Relaxed structures from a DFT study of a C vacancy near the interface of SiO2 on the polar faces of 4H-SiC

They can include metastable forms and reference structures, such as a clean host or a free molecule. Learned potentials proposed many of the starting structures, and made any amorphous part.

A periodic cell (C181H16O126Si240), relaxed in HSE06:
563
Lattice="10.6704 11.089 0 -11.524 11.089 0 -0.8096 0.6209 25.9901" pbc="T T T"
C 4.099 4.635 0.408
C 3.633 15.73 0.518
C 1.906 2.383 0.617
Si 0.61 3.727 0.556
C -7.923 7.638 0.635
C 3.196 7.667 0.587
C -6.592 12.746 0.648
C -1.145 3.052 0.706
Si 2.75 5.875 0.747
C -4.924 6.867 0.724
C 6.156 6.875 0.691
C -2.811 9.034 0.719
C 8.271 9.046 0.714
C -3.563 12.145 0.748
C 4.513 12.727 0.665
C 0.543 16.399 0.736
C -1.833 6.041 0.812
C 0.193 8.292 0.839
C -5.79 9.831 0.788
C 5.307 9.824 0.803
C -8.787 10.589 0.754
C 2.325 10.559 0.771
C -0.672 11.208 0.788
C 10.42 11.227 0.762
C 7.511 12.126 0.777
C 1.46 13.476 0.78
C -1.513 14.151 0.807
C -4.496 14.996 0.797
C 6.605 14.991 0.815
C -2.339 17.168 0.814
C -0.243 19.395 0.809
C 1.151 5.394 1.057
Si -7.926 14.019 1.191
Si 3.203 13.994 1.246
Si 2.326 16.953 1.179
Si -3.198 7.304 1.341
Si -6.21 8.095 1.34
Si 4.881 8.094 1.33
Si 1.899 8.815 1.345
Si -4.058 10.33 1.281
Si 7.03 10.335 1.302
Si -5.8 16.239 1.28
Si 5.312 16.226 1.315
Si -3.669 18.425 1.349
Si 1.47 19.931 1.342
Si -2.339 4.319 1.404
Si -1.106 9.501 1.398
Si -7.068 11.062 1.357
Si 4.037 11.052 1.377
Si -10.078 11.803 1.363
Si 1.035 11.754 1.394
Si -4.933 13.277 1.361
Si 6.167 13.276 1.389
Si 0.179 14.677 1.4
Si -2.79 15.422 1.402
Si -0.652 17.689 1.442
Si -1.54 20.614 1.377
Si -1.458 1.404 1.487
Si -0.145 6.572 1.49
Si -1.892 12.462 1.513
C -7.924 14.042 3.137
C 2.321 16.945 3.131
C -3.196 7.318 3.234
C -6.215 8.086 3.222
C 4.848 8.069 3.221
C 1.929 8.783 3.241
C -4.061 10.323 3.198
C 7.024 10.315 3.212
C -7.067 11.061 3.238
C -10.061 11.785 3.247
C -4.943 13.259 3.245
C 3.19 13.998 3.174
C -5.87 16.226 3.19
C 5.299 16.213 3.212
C -3.662 18.418 3.234
C 1.478 19.912 3.231
C 0.611 3.635 3.328
C -2.354 4.365 3.277
C -1.093 9.527 3.279
C 4.033 11.047 3.255
C 1.045 11.755 3.273
C -1.927 12.488 3.345
C 9.172 12.498 3.327
C 6.16 13.254 3.267
C 0.185 14.706 3.275
C -2.811 15.462 3.272
C -0.654 17.673 3.294
C -1.528 20.626 3.258
C -0.187 6.58 3.351
Si -4.493 8.574 3.832
Si 6.583 8.576 3.847
Si -8.357 12.284 3.849
Si -6.235 14.492 3.843
Si 1.91 15.227 3.828
Si 4.021 17.443 3.829
Si 0.213 1.947 3.905
Si 2.252 4.016 3.896
Si -0.63 4.831 3.908
Si -3.65 5.598 3.86
Si 4.399 6.373 3.901
Si 1.512 7.086 3.945
Si -1.498 7.809 3.917
Si -7.491 9.324 3.863
Si 3.608 9.326 3.88
Si 0.62 10.022 3.894
Si -2.37 10.758 3.909
Si 8.726 10.772 3.898
Si -5.356 11.529 3.863
Si 5.742 11.532 3.877
Si 2.757 12.28 3.868
Si -0.219 12.989 3.93
Si -3.235 13.734 3.896
Si 7.875 13.737 3.899
Si 4.879 14.49 3.859
Si -1.09 15.947 3.897
Si -4.116 16.704 3.857
Si 1.068 18.177 3.851
Si -1.948 18.908 3.887
Si 0.19 21.14 3.871
C -4.507 8.573 5.734
C 6.581 8.573 5.742
C -6.218 14.481 5.743
C 1.913 15.225 5.737
C -4.095 16.694 5.746
C 4.022 17.444 5.731
C 1.063 18.173 5.745
C 0.191 1.893 5.8
C 2.351 4.138 5.771
C -0.669 4.868 5.799
C -3.659 5.606 5.753
C 4.45 6.358 5.771
C 1.493 7.087 5.806
C -1.517 7.821 5.793
C -7.492 9.316 5.756
C 3.606 9.315 5.772
C 0.624 10.034 5.785
C -2.374 10.764 5.786
C 8.719 10.764 5.779
C -5.357 11.515 5.753
C 5.739 11.516 5.765
C -8.345 12.278 5.753
C 2.755 12.272 5.768
C -0.228 12.993 5.801
C -3.231 13.73 5.774
C 7.868 13.731 5.78
C 4.881 14.481 5.756
C -1.087 15.948 5.772
C -1.946 18.906 5.768
C 0.193 21.13 5.767
Si 0.619 3.631 6.379
Si -2.374 4.372 6.384
Si 2.761 5.851 6.425
Si -0.233 6.582 6.397
Si -3.237 7.335 6.369
Si -6.214 8.077 6.368
Si 4.883 8.087 6.393
Si -9.193 8.81 6.384
Si 1.91 8.817 6.418
Si -1.089 9.541 6.411
Si -4.084 10.284 6.396
Si 7.014 10.289 6.399
Si -7.065 11.037 6.386
Si 4.036 11.04 6.401
Si -10.053 11.769 6.402
Si 1.054 11.767 6.41
Si -1.947 12.492 6.389
Si 9.151 12.492 6.389
Si -4.941 13.233 6.377
Si 6.158 13.238 6.384
Si -7.906 13.986 6.403
Si 3.183 13.993 6.393
Si 0.211 14.727 6.382
Si -2.801 15.459 6.372
Si -5.796 16.203 6.375
Si 5.3 16.212 6.364
Si 2.332 16.944 6.383
Si -0.646 17.678 6.368
Si -3.664 18.426 6.364
Si -1.516 20.633 6.394
C -5.374 5.121 8.247
C -3.239 7.34 8.243
C -2.796 15.455 8.248
C -0.641 17.679 8.243
C -3.665 18.429 8.237
C 0.642 3.634 8.262
C -2.373 4.364 8.261
C 2.758 5.848 8.306
C -0.215 6.591 8.266
C -6.212 8.073 8.263
C 4.884 8.075 8.279
C -9.192 8.806 8.274
C 1.908 8.809 8.298
C -1.086 9.545 8.291
C -4.085 10.287 8.286
C 7.012 10.288 8.289
C -7.065 11.029 8.283
C 4.032 11.03 8.295
C -10.044 11.766 8.292
C 1.051 11.768 8.297
C -1.949 12.488 8.259
C 9.146 12.486 8.261
C -4.945 13.222 8.258
C 6.151 13.223 8.265
C -7.91 13.98 8.294
C 3.183 13.983 8.29
C 0.216 14.725 8.258
C -5.8 16.206 8.251
C 2.33 16.939 8.279
C -1.514 20.633 8.278
Si -1.939 6.121 8.833
Si -1.485 14.202 8.849
Si -4.532 14.951 8.838
Si 6.561 14.954 8.841
Si -2.362 17.212 8.823
Si -1.06 3.111 8.852
Si 1.046 5.349 8.923
Si -4.936 6.839 8.89
Si -7.91 7.574 8.913
Si 3.188 7.575 8.932
Si 0.196 8.309 8.913
Si -2.803 9.052 8.905
Si -5.791 9.791 8.919
Si 5.309 9.795 8.93
Si -8.767 10.53 8.913
Si 2.331 10.535 8.927
Si -11.763 11.274 8.906
Si -0.665 11.275 8.913
Si -3.651 12.013 8.915
Si 7.446 12.015 8.919
Si -6.641 12.744 8.943
Si 4.454 12.751 8.945
Si -9.618 13.496 8.926
Si 1.481 13.499 8.928
Si -7.49 15.7 8.93
Si 3.605 15.706 8.919
Si 0.624 16.443 8.909
Si -5.36 17.928 8.893
Si -0.23 19.398 8.897
Si -3.228 20.143 8.902
C -1.046 3.096 10.711
C -1.937 6.125 10.678
C -1.472 14.186 10.707
C -4.541 14.94 10.684
C 6.553 14.941 10.689
C -2.362 17.214 10.669
C 1.05 5.345 10.826
C -4.934 6.835 10.785
C -7.905 7.572 10.817
C 3.193 7.574 10.829
C 0.193 8.3 10.798
C -2.802 9.049 10.797
C -5.789 9.788 10.822
C 5.309 9.79 10.83
C -8.77 10.528 10.8
C 2.326 10.531 10.81
C -11.766 11.278 10.797
C -0.669 11.28 10.802
C -3.646 12.016 10.823
C 7.45 12.016 10.828
C -9.616 13.503 10.829
C 1.479 13.504 10.832
C -7.485 15.701 10.829
C 3.609 15.702 10.824
C 0.624 16.436 10.817
C -5.359 17.923 10.786
C -0.233 19.389 10.786
C -3.229 20.139 10.794
C -6.643 12.742 10.867
C 4.451 12.745 10.871
Si -2.367 4.357 11.093
Si -2.792 15.448 11.09
Si -5.328 5.097 11.389
Si -0.26 6.564 11.4
Si -3.218 7.303 11.388
Si -9.201 8.803 11.414
Si 1.896 8.805 11.424
Si -1.086 9.547 11.397
Si -4.078 10.283 11.436
Si 7.02 10.285 11.441
Si -10.053 11.768 11.405
Si 1.043 11.77 11.412
Si -4.918 13.256 11.449
Si -5.752 16.185 11.389
Si -0.685 17.654 11.392
Si -3.641 18.392 11.385
Si -1.511 20.636 11.391
Si -1.511 1.429 11.454
Si 0.601 3.623 11.458
Si 2.764 5.847 11.456
Si -6.198 8.064 11.462
Si 4.902 8.066 11.467
Si -7.076 11 11.478
Si 4.02 11.004 11.484
Si -1.938 12.519 11.455
Si 6.177 13.258 11.454
Si -7.923 13.991 11.5
Si 3.172 13.995 11.503
Si 0.175 14.715 11.457
Si 2.336 16.937 11.452
C -2.359 4.338 12.815
C -2.785 15.429 12.812
C -5.281 5.082 13.267
C -0.286 6.532 13.297
C -3.198 7.269 13.28
C -9.22 8.797 13.287
C 1.877 8.797 13.295
C -1.083 9.559 13.264
C -4.077 10.28 13.322
C 7.02 10.281 13.327
C -10.048 11.768 13.26
C 1.047 11.768 13.268
C -5.705 16.171 13.265
C -0.712 17.621 13.29
C -3.622 18.359 13.277
C -1.508 20.648 13.259
C -1.515 1.452 13.43
C 0.563 3.626 13.407
C 2.786 5.861 13.355
C -6.179 8.056 13.402
C 4.92 8.057 13.405
C -7.078 10.98 13.399
C 4.017 10.982 13.403
C -1.943 12.543 13.43
C -4.903 13.267 13.378
C 6.193 13.267 13.384
C 0.135 14.716 13.409
C 2.356 16.949 13.355
C -7.94 14.01 13.457
C 3.153 14.011 13.464
Si -0.905 4.792 13.843
Si -3.46 5.436 13.789
Si -1.503 7.814 13.842
Si -1.331 15.883 13.84
Si -3.885 16.527 13.787
Si -1.927 18.904 13.838
Si -2.742 2.882 13.874
Si -6.543 6.299 13.919
Si 4.557 6.299 13.917
Si 1.42 7.072 13.893
Si -10.48 10.047 13.877
Si 0.616 10.046 13.883
Si -2.37 10.775 13.928
Si 8.729 10.774 13.928
Si -3.169 13.972 13.871
Si 0.993 18.162 13.889
Si 0.224 1.873 13.99
Si 2.248 4.196 14.029
Si -4.434 8.526 13.955
Si 6.666 8.527 13.958
Si -7.543 9.214 14.029
Si 3.556 9.217 14.032
Si -5.353 11.517 13.957
Si 5.74 11.518 13.963
Si -8.363 12.236 13.958
Si 2.731 12.236 13.967
Si -0.204 12.962 13.995
Si -6.175 14.504 13.955
Si 4.92 14.505 13.96
Si 1.817 15.287 14.04
C -2.378 4.407 15.13
C -2.805 15.498 15.128
H 1.258 7.142 15.34
H 0.83 18.234 15.336
O -6.306 6.161 15.548
O 4.801 6.163 15.543
O -1.559 7.941 15.471
O -10.428 10.212 15.52
O 0.665 10.208 15.527
O -1.98 19.028 15.467
O 0.428 1.655 15.649
O 2.001 4.481 15.641
O -4.107 8.558 15.584
O 6.997 8.555 15.586
O -7.775 8.933 15.645
O 3.328 8.942 15.649
O -2.366 10.508 15.558
O 8.738 10.505 15.558
O -5.449 11.519 15.572
O 5.623 11.519 15.577
O -8.573 12.115 15.587
O 2.519 12.111 15.596
O -6.009 14.717 15.584
O 5.081 14.717 15.589
O -0.001 12.74 15.655
O 1.561 15.571 15.655
Si -2.612 8.998 16.121
Si -3.031 20.083 16.122
H -2.395 4.447 16.215
Si -9.996 11.629 16.212
Si 1.096 11.622 16.224
H -2.822 15.537 16.213
Si -6.333 16.004 16.51
Si 4.754 16.002 16.516
H -0.705 1.743 17.078
Si 2.406 5.135 17.071
O 2.444 6.748 17.071
Si -8.029 8.238 17.104
Si 3.084 8.239 17.104
Si -5.288 11.813 17.135
Si 5.788 11.818 17.139
H -1.117 12.845 17.082
Si 1.967 16.219 17.092
O 2.004 17.833 17.082
O -4.057 12.835 17.321
O 7.013 12.849 17.307
O -7.64 15.665 17.393
O 3.448 15.66 17.401
O -5.248 16.361 17.645
O -4.831 5.27 17.651
O -2.35 8.93 17.688
O -6.62 12.524 17.729
O -2.765 20.012 17.688
O -6.574 8.175 17.789
O 4.545 8.168 17.778
O -5.02 10.379 17.848
O 6.079 10.386 17.848
O -9.879 11.483 17.812
O 1.208 11.465 17.825
O 4.455 12.519 17.751
O -1.095 1.51 17.93
O -1.49 12.621 17.944
O -9.025 9.088 18.054
O 2.094 9.083 18.065
O 1.502 4.577 18.285
O 1.079 15.67 18.326
Si -2.904 13.217 18.386
Si 8.171 13.218 18.368
O -2.388 3.751 18.487
O -2.812 14.839 18.514
Si -5.522 9.05 18.628
Si 5.585 9.052 18.625
O -2.152 6.455 18.689
O -2.578 17.537 18.698
Si -2.714 7.96 18.922
Si -9.623 10.311 18.929
Si 1.477 10.294 18.943
Si -3.127 19.047 18.927
O -4.325 8.044 19.029
O -4.737 19.147 19.041
Si -6.961 13.287 19.118
Si 4.123 13.287 19.142
Si -5.216 5.017 19.246
O -8.522 13.671 19.215
Si -5.646 16.112 19.238
O 2.563 13.682 19.264
O -6.037 14.557 19.392
O 5.056 14.554 19.401
Si -2.398 5.044 19.462
Si -2.831 16.136 19.484
Si 1.896 3.683 19.589
Si 1.46 14.786 19.645
H -6.262 5.913 19.731
O 0.084 9.961 19.681
H -6.695 17.007 19.713
O -0.358 21.101 19.655
O -3.328 12.507 19.777
O 7.734 12.516 19.76
O -6.229 9.548 19.977
O 4.858 9.544 19.964
O 0.543 2.96 20.1
O -3.867 5.201 20.121
O -8.583 10.648 20.145
O -4.307 16.299 20.127
O 2.511 10.644 20.16
O 0.106 14.08 20.18
O -2.059 8.558 20.256
O -6.564 12.243 20.275
O 4.524 12.24 20.295
O -2.45 19.634 20.255
O -1.292 4.809 20.607
Si 4.061 10.745 20.662
Si -7.037 10.755 20.656
O -1.746 15.911 20.651
O 2.46 4.632 20.805
Si -1.004 9.63 20.83
Si -1.428 20.748 20.812
O 2.014 15.723 20.874
Si -0.485 3.541 21.218
O -1.831 10.932 21.319
O 9.221 10.928 21.299
Si -2.829 12.21 21.277
Si 8.243 12.22 21.258
Si -0.936 14.66 21.288
O -1.523 2.411 21.68
O -1.965 13.509 21.732
O 1.065 6.643 21.758
O 0.637 17.759 21.762
Si 1.682 5.187 22.119
O -0.275 8.922 22.095
O -0.646 20.086 22.069
O 4.54 10.634 22.205
O -6.578 10.666 22.206
O -4.157 11.983 22.198
O 6.919 12.018 22.192
Si 1.234 16.307 22.176
O 0.469 4.131 22.395
O -0.008 15.279 22.483
Si 0.179 7.538 22.774
Si -0.21 18.706 22.763
Si 5.621 11.515 23.049
Si -5.454 11.483 23.055
O -1.114 6.653 23.214
O -1.537 17.875 23.225
O 2.59 5.426 23.443
O 2.111 16.548 23.514
O 4.748 12.629 23.792
O -6.256 12.603 23.866
O -2.701 4.409 24.023
O 1.161 7.858 24.045
O 0.754 18.978 24.041
O -2.693 15.556 24.129
O 3.941 8.197 24.249
O -7.286 14.765 24.193
O -1.528 2.013 24.295
O -6.037 6.015 24.323
O -7.131 8.237 24.304
O -4.361 8.195 24.347
O -8.77 10.116 24.329
O 2.349 10.135 24.289
O -4.919 10.583 24.271
O 6.173 10.667 24.297
O -11.11 11.373 24.327
O -8.846 12.668 24.346
O -1.773 13.127 24.347
O 3.739 14.794 24.262
O -6.403 17.108 24.262
O -4.835 19.356 24.293
Si -1.618 5.629 24.364
O -2.372 10.378 24.366
O -0.003 11.272 24.356
O 2.196 12.697 24.404
O -2.793 21.455 24.363
Si -7.763 16.235 24.526
Si -1.929 16.969 24.494
Si 3.259 16.26 24.624
Si 2.444 8.591 24.718
Si -7.398 13.28 24.75
Si 5.328 7.535 24.808
Si -8.647 8.573 24.775
Si 7.322 9.692 24.849
Si 3.667 13.294 24.765
O -0.351 4.791 24.917
Si -5.766 7.521 24.851
Si -3.755 9.652 24.857
Si 1.497 11.34 24.917
Si -9.607 11.352 24.899
Si -1.466 11.638 24.917
Si 9.6 11.668 24.89
Si -2.519 3.101 25.001
Si -2.73 14.22 25.074
O -0.526 16.756 25.317
O -2.36 6.671 25.386
O -4.081 13.245 25.363
O 6.85 13.201 25.372
O -2.968 17.858 25.371
H 1.232 2.799 25.536
H -0.652 8.832 25.737
H -6.623 10.457 25.685
H 4.476 10.457 25.699
H 0.568 14.105 25.676
H -5.274 15.605 25.692
H 5.821 15.596 25.711
H -1.076 19.969 25.705
